Relaxed structures from a DFT study of the reaction Si-O + NH3 → Si-NH2 + H-O of one molecule with one Si-O bond in organosilicate glass (SiCOH) with one methyl group to each Si (modelled as Si22C22O33H66)

They can include metastable forms, forms that only their symmetry keeps from distorting, and reference structures, such as a clean host or a free molecule. Many lattices were held, and may come from another functional. Learned potentials proposed many of the starting structures, and made any amorphous part.

A cell of the film with the gas or its products, at a minimum along the reaction's path (22 C, 69 H, 1 N, 33 O and 22 Si atoms), relaxed in r2SCAN+rVV10:
147
Lattice="11.9226 0.101 -0.072 0.0994 11.7058 -0.0318 -0.0716 -0.0326 11.9666" pbc="T T T"
O 0.582 1.434 -0.004
O 4.487 4.79 -0.029
O 2.15 3.57 0.157
O 6.173 0.262 0.414
Si 4.587 0.632 0.439
O 4.423 2.235 0.491
Si 9.973 10.605 0.722
Si 3.654 3.644 0.775
O 6.939 4.615 0.966
H 2.987 8.832 1.035
H 4.62 8.153 1.122
O 10.526 0.322 1.16
H 3.221 7.085 1.237
O 8.41 10.619 1.188
Si 11.72 1.401 1.35
H 10.46 8.252 1.342
H 11.93 9.23 1.264
H 0.157 5.615 1.395
H 7.956 7.519 1.365
C 3.604 8.07 1.525
H 8.39 2.056 1.571
C 10.876 9.238 1.563
O 11.086 2.848 1.688
Si 7.257 11.65 1.669
O 4.04 11.691 1.748
O 9.27 4.676 2.176
Si 7.744 5.211 2.241
C 7.691 7.051 2.316
C 7.85 1.513 2.354
C 0.045 5.36 2.454
C 3.636 4.033 2.573
Si 10.725 4.124 2.609
H 6.684 7.386 2.58
H 10.833 9.38 2.65
H 1.396 11.443 2.579
H 7.051 2.167 2.718
C 0.91 0.747 2.781
H 1.024 5.05 2.828
H 3.275 5.051 2.752
O 6.314 10.911 2.793
H 1.774 1.412 2.877
H 11.667 6.367 2.919
H 4.661 3.989 2.96
H 8.374 7.431 3.086
H 8.548 1.336 3.18
H 3.014 3.344 3.152
Si 4.742 11.218 3.153
Si 3.609 8.335 3.353
O 7.022 4.565 3.561
H 0.368 0.759 3.733
H 1.171 8.511 3.709
O 3.99 9.898 3.681
O 4.785 7.405 4.014
H 4.979 1.758 4.122
O 10.711 3.605 4.159
H 1.781 6.933 4.244
C 2.004 8.004 4.209
C 4.523 0.825 4.467
H 3.48 1.034 4.727
H 11.447 7.632 5.114
Si 7.195 4.839 5.157
H 2.046 8.365 5.244
H 5.042 0.517 5.381
H 9.704 7.41 5.411
O 8.771 4.771 5.524
O 6.728 6.36 5.476
Si 5.377 7.255 5.523
H 6.38 9.482 5.53
Si 10.138 3.903 5.648
H 5.179 3.615 5.85
C 10.672 7.607 5.884
H 9.214 1.64 5.956
H 6.617 2.584 5.953
C 6.24 3.598 6.121
H 0.185 11.372 6.054
C 5.792 8.899 6.249
H 1.942 11.262 6.202
O 4.237 6.447 6.367
H 10.633 8.595 6.355
O 11.19 4.838 6.469
H 4.889 9.471 6.487
C 9.823 2.329 6.551
C 1.028 11.57 6.724
H 10.745 1.81 6.824
H 0.985 0.946 6.923
H 6.323 3.818 7.191
Si 11.008 6.31 7.151
H 6.392 8.783 7.157
H 3.708 1.159 7.497
H 9.276 2.544 7.476
H 8.425 10.64 7.621
H 2.291 4.397 7.733
H 3.918 3.705 7.848
Si 3.951 6.177 7.944
O 1.039 9.046 7.965
O 0.454 6.49 8.062
H 4.786 11.512 8.057
C 3.266 4.497 8.223
O 9.759 6.226 8.203
Si 0.859 10.623 8.296
C 4.204 0.745 8.38
O 2.921 7.305 8.488
H 8.397 0.342 8.727
H 4.993 1.445 8.678
O 5.36 6.398 8.728
Si 1.361 7.655 8.743
C 8.479 10.955 8.669
O 11.316 10.949 8.896
O 7.666 7.537 9.203
O 10.057 8.634 9.167
H 5.254 9.512 9.234
H 7.567 10.613 9.169
H 11.49 3.159 9.28
H 3.12 4.326 9.295
Si 9.25 7.228 9.378
O 2.015 11.047 9.361
H 5.685 3.737 9.475
Si 9.971 10.234 9.473
Si 3.004 0.49 9.755
H 7.411 3.995 9.78
H 0.451 4.522 9.777
Si 6.173 7.306 9.805
O 2.232 1.89 10.045
H 9.092 2.49 9.951
C 5.363 8.917 10.145
C -0.009 3.62 10.193
C 6.459 3.723 10.247
H 6.541 2.706 10.643
C 1.121 7.805 10.564
H 4.36 8.768 10.558
H 10.076 1.477 10.775
H 11.09 4.012 10.779
H 0.104 8.095 10.839
N 9.227 2.037 10.853
H 1.805 8.573 10.942
H 5.938 9.508 10.867
H 8.456 1.379 10.963
C 9.605 6.481 11.022
O 3.78 0.006 11.103
Si 1.212 2.598 11.101
H 9.145 5.492 11.124
H 1.368 6.864 11.072
O 9.937 10.422 11.08
O 6.29 6.443 11.181
H 10.682 6.361 11.168
Si 6.009 4.895 11.597
H 9.218 7.108 11.829

A cell of the film with the gas or its products, at a minimum along the reaction's path (22 C, 69 H, 1 N, 33 O and 22 Si atoms), relaxed in r2SCAN+rVV10:
147
Lattice="11.9226 0.101 -0.072 0.0994 11.7058 -0.0318 -0.0716 -0.0326 11.9666" pbc="T T T"
O 4.552 4.621 0.017
H 9.045 7.647 0.027
O 2.11 3.69 0.183
O 5.923 0.136 0.281
O 0.544 1.565 0.314
Si 4.335 0.488 0.402
O 4.188 2.083 0.559
Si 3.605 3.578 0.821
Si 9.919 10.734 0.763
H 11.927 5.525 0.916
O 8.3 10.685 0.964
H 3.003 8.453 1.061
O 10.333 0.502 1.248
H 4.533 7.582 1.248
O 6.825 4.698 1.336
H 2.999 6.714 1.373
H 8.107 2.067 1.503
H 11.791 9.336 1.516
Si 7.064 11.588 1.5
Si 11.643 1.393 1.612
C 3.503 7.653 1.618
H 10.264 8.46 1.659
O 3.868 11.452 1.7
H 7.976 7.49 1.836
C 10.734 9.437 1.79
C 11.935 5.534 2.009
C 7.527 1.488 2.228
O 11.136 2.789 2.256
O 9.261 4.626 2.271
H 11.665 6.542 2.344
H 1.039 5.232 2.401
H 6.675 2.104 2.533
H 1.231 11.149 2.467
C 3.615 3.915 2.631
Si 7.754 5.161 2.582
O 6.217 10.749 2.629
Si 10.776 4.301 2.729
C 7.734 6.992 2.779
C 0.796 0.409 2.889
H 3.28 4.926 2.88
H 10.679 9.693 2.855
H 4.64 3.822 3.009
H 1.699 0.995 3.088
H 8.161 1.344 3.11
H 6.741 7.332 3.086
Si 4.648 10.972 3.064
H 2.983 3.204 3.173
Si 3.487 8.064 3.418
H 8.451 7.325 3.538
O 3.982 9.614 3.601
H 1.058 8.472 3.726
H 0.284 0.238 3.84
O 7.177 4.391 3.893
H 4.802 1.509 4.086
O 4.567 7.12 4.207
C 1.838 7.905 4.246
H 1.523 6.856 4.285
C 4.425 0.538 4.419
O 10.881 4.365 4.351
H 3.39 0.675 4.749
H 1.426 2.442 4.868
H 5.011 0.234 5.293
H 10.109 1.74 5.306
H 11.328 7.3 5.321
H 1.889 8.27 5.28
H 1.835 4.063 5.464
Si 6.954 4.616 5.499
H 4.696 3.56 5.631
H 9.602 7.007 5.64
H 6.204 9.278 5.611
C 1.249 3.16 5.675
Si 11.378 3.7 5.747
O 6.497 6.162 5.725
Si 5.159 7.068 5.727
H 11.935 10.996 5.782
H 5.998 2.405 5.985
N 10.267 2.404 6.058
C 5.671 3.442 6.114
C 10.549 7.329 6.087
H 1.755 11.064 6.075
H 8.868 3.622 6.243
O 8.335 4.445 6.32
C 5.582 8.755 6.347
H 10.44 8.363 6.432
H 0.579 0.714 6.492
H 4.682 9.356 6.519
C 0.781 11.335 6.5
H 1.64 2.733 6.604
O 4.008 6.344 6.633
H 10.35 1.898 6.936
O 11.208 4.698 7.007
H 5.539 3.61 7.188
H 6.15 8.688 7.281
H 3.546 1.346 7.548
Si 10.908 6.214 7.507
O 0.836 9.035 8.049
H 7.989 11.092 8.136
H 4.585 11.684 8.136
H 1.994 4.474 8.24
Si 3.748 6.185 8.233
Si 0.618 10.63 8.19
H 3.6 3.723 8.298
O 0.322 6.519 8.429
C 3.982 0.909 8.453
O 9.667 6.236 8.559
C 3.003 4.566 8.652
O 2.785 7.401 8.719
O 11.062 11.045 8.728
H 4.751 1.599 8.82
O 5.18 6.367 8.982
Si 1.222 7.753 8.968
O 9.79 8.789 9.188
O 1.745 11.184 9.215
C 8.266 11.234 9.187
O 7.486 7.549 9.334
H 8.247 0.604 9.409
H 5.096 9.486 9.539
H 6.399 3.814 9.638
Si 9.081 7.364 9.566
Si 9.843 10.37 9.577
H 11.056 3.176 9.734
H 2.932 4.487 9.742
Si 2.718 0.577 9.75
H 7.449 10.85 9.807
H 0.055 4.564 10.034
Si 6.04 7.271 10.022
O 1.921 1.939 10.134
C 5.213 8.858 10.428
H 7.914 3.815 10.546
C 11.607 3.77 10.472
C 6.831 3.672 10.635
C 0.996 8.105 10.762
H 4.214 8.687 10.84
H 6.648 2.637 10.948
H 11.907 8.545 10.927
O 3.545 11.666 11.043
H 1.689 8.904 11.055
H 10.89 4.087 11.238
H 5.793 9.425 11.164
O 10.187 10.475 11.164
Si 1.046 2.686 11.285
C 9.44 6.9 11.31
O 6.278 6.399 11.38
H 1.223 7.222 11.37
H 10.517 6.89 11.503
H 9.046 5.908 11.554
Si 6.085 4.851 11.841

A cell of the film after the reaction (22 C, 69 H, 1 N, 33 O and 22 Si atoms), relaxed in r2SCAN+rVV10:
147
Lattice="11.9226 0.101 -0.072 0.0994 11.7058 -0.0318 -0.0716 -0.0326 11.9666" pbc="T T T"
O 4.54 4.641 0.013
Si 6.153 4.883 -0.04
O 2.091 3.714 0.083
O 5.919 0.178 0.308
O 0.624 1.53 0.338
Si 4.327 0.508 0.415
O 4.152 2.104 0.528
Si 9.887 10.719 0.701
Si 3.56 3.597 0.777
H 11.865 5.516 0.877
H 3.144 8.494 1.029
O 8.277 10.698 0.965
O 10.336 0.494 1.113
H 3.23 6.753 1.322
H 4.714 7.709 1.271
H 8.118 2.098 1.511
O 6.712 4.787 1.476
H 11.779 9.356 1.473
Si 7.067 11.623 1.521
Si 11.622 1.374 1.579
C 3.667 7.717 1.597
H 10.272 8.441 1.556
C 10.714 9.427 1.722
O 3.859 11.497 1.726
H 8.008 7.524 1.81
C 11.892 5.521 1.97
C 7.56 1.513 2.248
O 11.095 2.791 2.154
O 9.222 4.627 2.197
H 1.001 5.217 2.343
H 11.629 6.527 2.314
H 6.716 2.126 2.583
C 3.511 3.924 2.589
Si 7.772 5.223 2.628
H 1.074 11.094 2.574
Si 10.732 4.281 2.684
O 6.212 10.797 2.656
H 3.174 4.935 2.832
C 7.819 7.059 2.784
H 10.624 9.657 2.79
C 0.678 0.389 2.932
H 4.524 3.822 2.997
H 1.602 0.935 3.143
H 8.221 1.359 3.108
H 2.858 3.213 3.105
H 6.858 7.437 3.146
Si 4.645 11.025 3.09
Si 3.55 8.103 3.397
H 8.595 7.397 3.478
H 1.099 8.448 3.602
O 3.984 9.665 3.632
H 0.107 0.306 3.861
O 7.298 4.5 4.006
H 4.793 1.566 4.097
C 1.871 7.889 4.142
H 1.579 6.834 4.156
O 4.611 7.18 4.237
O 10.807 4.346 4.304
C 4.412 0.598 4.437
H 3.373 0.74 4.752
H 1.367 2.359 4.797
H 1.882 8.242 5.181
H 4.989 0.303 5.319
H 1.781 3.994 5.353
H 9.917 7.1 5.402
H 11.643 7.496 5.363
C 1.2 3.093 5.589
H 4.745 3.605 5.627
Si 6.976 4.718 5.583
Si 11.332 3.641 5.683
H 6.198 9.361 5.664
O 6.493 6.254 5.823
Si 5.147 7.156 5.776
H 0.074 10.93 5.856
N 10.37 2.264 5.994
H 6.077 2.477 5.953
C 10.765 7.443 6.008
C 5.713 3.494 6.127
H 1.824 10.921 6.096
H 9.401 2.488 6.204
O 8.34 4.478 6.439
H 10.541 8.447 6.381
C 5.552 8.849 6.387
H 0.789 0.657 6.531
H 1.608 2.692 6.523
H 4.649 9.455 6.522
C 0.875 11.272 6.52
H 10.704 1.566 6.648
O 3.981 6.437 6.665
O 11.259 4.762 6.871
H 5.553 3.603 7.205
H 8.561 5.07 7.18
H 6.093 8.795 7.337
Si 10.969 6.255 7.396
H 3.541 1.24 7.531
H 3.531 3.677 8.031
H 8.036 11.108 7.991
O 0.867 8.966 8.077
H 1.944 4.453 8.16
Si 3.719 6.133 8.244
Si 0.655 10.565 8.201
H 4.62 11.625 8.159
O 9.558 6.25 8.257
C 3.989 0.843 8.448
C 2.978 4.482 8.518
O 0.228 6.499 8.538
O 11.087 10.981 8.711
H 4.736 1.567 8.796
O 2.74 7.286 8.836
O 5.144 6.265 9.02
Si 1.191 7.705 9.05
O 9.739 8.752 9.072
C 8.278 11.232 9.052
H 8.282 0.599 9.285
O 7.446 7.465 9.26
O 1.764 11.109 9.25
Si 9.05 7.31 9.402
H 5.073 9.407 9.498
Si 9.817 10.328 9.496
H 2.967 4.28 9.594
H 7.429 10.866 9.64
H 11.003 2.967 9.743
Si 2.731 0.523 9.754
H 6.565 3.733 9.797
H 11.875 4.502 9.853
Si 6.027 7.203 10.013
O 1.926 1.887 10.107
C 11.549 3.628 10.426
C 5.217 8.804 10.4
C 6.889 3.601 10.836
C 0.954 8.114 10.828
H 4.232 8.648 10.847
H 7.982 3.686 10.86
H 11.865 8.566 10.977
H 6.627 2.584 11.149
C 9.525 6.729 11.082
H 1.649 8.917 11.101
H 5.821 9.39 11.102
O 10.087 10.394 11.097
O 3.562 11.641 11.059
H 10.849 3.964 11.198
H 10.611 6.648 11.174
Si 1.044 2.637 11.251
H 9.092 5.751 11.308
O 6.324 6.365 11.379
H 1.171 7.249 11.464
H 9.166 7.431 11.841

A cell of the film after the gas was taken out (22 C, 66 H, 33 O and 22 Si atoms), relaxed in r2SCAN+rVV10:
143
Lattice="11.9226 0.101 -0.072 0.0994 11.7058 -0.0318 -0.0716 -0.0326 11.9666" pbc="T T T"
O 2.198 3.627 0.059
O 0.751 1.406 0.166
O 6.14 0.204 0.32
Si 4.558 0.583 0.395
O 4.405 2.186 0.43
Si 3.692 3.624 0.708
Si 10.053 10.575 0.757
O 7.002 4.579 0.996
O 8.441 10.614 1.013
O 10.544 0.341 1.122
H 4.531 7.912 1.115
H 2.957 8.723 1.056
H 3.049 6.974 1.32
Si 11.761 1.364 1.434
H 8.041 7.456 1.413
H 8.394 2.023 1.488
H 0.21 5.567 1.482
Si 7.266 11.601 1.539
C 3.527 7.931 1.555
H 11.924 9.232 1.581
O 11.114 2.818 1.74
H 10.421 8.307 1.671
O 4.054 11.658 1.732
C 10.855 9.3 1.818
C 7.832 1.47 2.246
O 9.309 4.641 2.234
Si 7.777 5.17 2.289
C 7.719 7.008 2.356
C 3.666 3.982 2.512
C 0.083 5.318 2.542
H 7.02 2.119 2.591
H 6.698 7.347 2.556
Si 10.757 4.085 2.684
H 3.315 4.997 2.72
O 6.363 10.833 2.678
H 1.356 11.375 2.716
C 0.835 0.663 2.932
H 4.686 3.912 2.908
H 1.058 5.012 2.933
H 10.756 9.554 2.88
H 11.697 6.327 2.997
H 1.674 1.338 3.131
H 8.506 1.293 3.092
H 3.031 3.28 3.064
Si 4.806 11.145 3.098
H 8.355 7.399 3.159
Si 3.613 8.265 3.37
O 7.04 4.504 3.589
O 4.062 9.822 3.623
H 0.218 0.621 3.836
H 1.197 8.549 3.815
O 4.777 7.318 4.03
H 5.081 1.666 4.11
O 10.726 3.552 4.228
H 1.768 6.952 4.34
C 2.028 8.014 4.289
C 4.632 0.725 4.444
H 3.595 0.931 4.732
H 11.477 7.561 5.085
Si 7.189 4.781 5.188
H 5.168 0.394 5.339
H 9.729 7.333 5.346
H 2.117 8.381 5.319
O 6.734 6.309 5.491
Si 5.37 7.184 5.542
O 8.76 4.699 5.568
H 6.344 9.422 5.551
Si 10.133 3.847 5.714
C 10.684 7.553 5.836
H 5.152 3.575 5.859
H 9.248 1.57 6.007
H 6.584 2.539 6.003
H 0.141 11.358 5.997
C 6.208 3.557 6.146
H 1.898 11.23 6.127
H 10.623 8.553 6.276
C 5.754 8.837 6.266
O 4.249 6.355 6.391
O 11.162 4.802 6.54
H 4.839 9.398 6.488
C 9.825 2.273 6.618
C 0.994 11.556 6.654
H 0.964 0.933 6.838
H 10.749 1.774 6.92
H 6.276 3.795 7.213
Si 10.985 6.304 7.157
H 6.343 8.734 7.182
H 3.738 1.18 7.499
H 9.248 2.48 7.527
H 2.24 4.368 7.765
O 0.971 9.045 7.917
H 3.862 3.687 7.987
Si 3.91 6.152 7.968
O 0.418 6.489 8.086
H 8.289 11.299 8.119
H 4.817 11.549 8.094
O 9.718 6.294 8.188
Si 0.828 10.628 8.237
C 3.192 4.495 8.291
C 4.207 0.772 8.4
O 2.891 7.33 8.424
H 4.971 1.484 8.732
Si 1.335 7.674 8.716
O 5.297 6.358 8.792
O 11.306 11.008 8.863
O 9.915 8.778 9.007
O 7.597 7.559 9.156
C 8.498 11.282 9.194
Si 9.197 7.342 9.315
H 5.195 9.481 9.345
O 2.014 11.021 9.277
H 5.992 3.685 9.44
H 3.004 4.379 9.364
H 8.51 0.612 9.564
Si 10.015 10.307 9.564
Si 2.965 0.476 9.729
H 11.159 2.895 9.653
H 0.191 4.285 9.711
H 7.627 10.858 9.706
Si 6.147 7.274 9.831
O 2.153 1.853 10.024
H 7.677 3.864 9.959
C 5.313 8.857 10.236
C 6.661 3.644 10.305
C 11.751 3.573 10.278
C 1.129 7.864 10.536
H 4.315 8.685 10.649
H 6.648 2.624 10.706
H 0.13 8.2 10.827
H 1.844 8.616 10.889
H 11.086 4 11.037
C 9.627 6.713 10.993
H 5.888 9.429 10.973
Si 1.209 2.561 11.147
H 10.703 6.534 11.077
H 1.349 6.924 11.056
O 3.804 11.665 11.055
H 9.112 5.772 11.209
O 6.381 6.388 11.179
O 10.258 10.198 11.167
Si 6.111 4.839 11.597
H 9.34 7.433 11.764
O 4.51 4.699 11.884
